Relaxed structures: ZrNCl on GeS

In the stack, the two sheets are strained by up to about 3% to share a cell.

The stack (Cl24Ge16N24S16Zr24), relaxed in r2SCAN+rVV10:
104
Lattice="7.1393 0 0 3.5696 18.5684 0 0 0 26.1608" pbc="T T F"
Ge 1.795 1.96 7.017
Ge 5.365 1.96 7.017
Ge 1.789 6.61 6.991
Ge 5.359 6.61 6.991
Ge 5.367 11.251 7.022
Ge 8.937 11.251 7.022
Ge 5.366 15.891 7.019
Ge 8.936 15.891 7.019
S 3.577 0.354 7.309
S 7.146 0.355 7.308
S 3.571 4.997 7.258
S 7.141 4.997 7.258
S 3.578 9.643 7.302
S 7.147 9.643 7.302
S 3.578 14.283 7.307
S 7.147 14.283 7.307
S 1.782 2.681 9.313
S 5.352 2.682 9.313
S 1.783 7.303 9.292
S 5.353 7.303 9.292
S 5.368 11.959 9.326
S 8.938 11.959 9.326
S 5.361 16.603 9.322
S 8.93 16.603 9.322
Ge 3.565 4.302 9.556
Ge 7.135 4.302 9.556
Ge 3.572 8.912 9.594
Ge 7.142 8.912 9.594
Ge 3.586 13.575 9.608
Ge 7.155 13.575 9.608
Ge 3.579 18.216 9.611
Ge 7.149 18.216 9.611
Cl 2.09 1.203 12.897
Cl 5.659 1.203 12.897
Cl 3.883 4.291 12.921
Cl 7.452 4.291 12.921
Cl 2.095 7.389 12.898
Cl 5.665 7.389 12.898
Cl 3.88 10.497 12.903
Cl 7.45 10.497 12.903
Cl 5.652 13.58 12.902
Cl 9.222 13.58 12.902
Cl 3.871 16.668 12.892
Cl 7.441 16.668 12.892
Zr 3.876 2.231 14.718
Zr 7.446 2.231 14.718
Zr 2.094 5.327 14.726
Zr 5.664 5.327 14.726
Zr 3.876 8.425 14.716
Zr 7.446 8.425 14.717
Zr 5.659 11.519 14.715
Zr 9.228 11.519 14.715
Zr 3.876 14.613 14.716
Zr 7.446 14.613 14.716
Zr 5.661 17.707 14.712
Zr 9.231 17.707 14.712
N 0.307 0.168 15.181
N 3.876 0.168 15.182
N 2.092 3.263 15.188
N 5.662 3.263 15.188
N 3.88 6.362 15.186
N 7.449 6.362 15.186
N 2.092 9.456 15.182
N 5.662 9.456 15.182
N 3.874 12.552 15.184
N 7.444 12.552 15.184
N 5.661 15.645 15.181
N 9.231 15.645 15.181
N 3.877 2.229 16.907
N 7.447 2.229 16.907
N 2.095 5.327 16.909
N 5.664 5.327 16.909
N 3.876 8.424 16.905
N 7.446 8.424 16.906
N 5.66 11.518 16.904
N 9.23 11.518 16.904
N 3.878 14.613 16.905
N 7.448 14.613 16.905
N 5.661 17.706 16.904
N 9.231 17.706 16.904
Zr 0.306 0.168 17.372
Zr 3.876 0.168 17.372
Zr 2.092 3.262 17.375
Zr 5.662 3.262 17.375
Zr 3.88 6.361 17.375
Zr 7.449 6.361 17.375
Zr 2.091 9.457 17.372
Zr 5.661 9.457 17.372
Zr 3.875 12.55 17.371
Zr 7.445 12.55 17.371
Zr 5.663 15.644 17.372
Zr 9.233 15.644 17.372
Cl 2.091 1.201 19.189
Cl 5.66 1.201 19.189
Cl 3.878 4.295 19.187
Cl 7.448 4.295 19.187
Cl 2.094 7.393 19.188
Cl 5.663 7.393 19.188
Cl 3.875 10.487 19.188
Cl 7.445 10.487 19.188
Cl 5.662 13.58 19.186
Cl 9.232 13.58 19.186
Cl 3.878 16.677 19.187
Cl 7.448 16.677 19.187
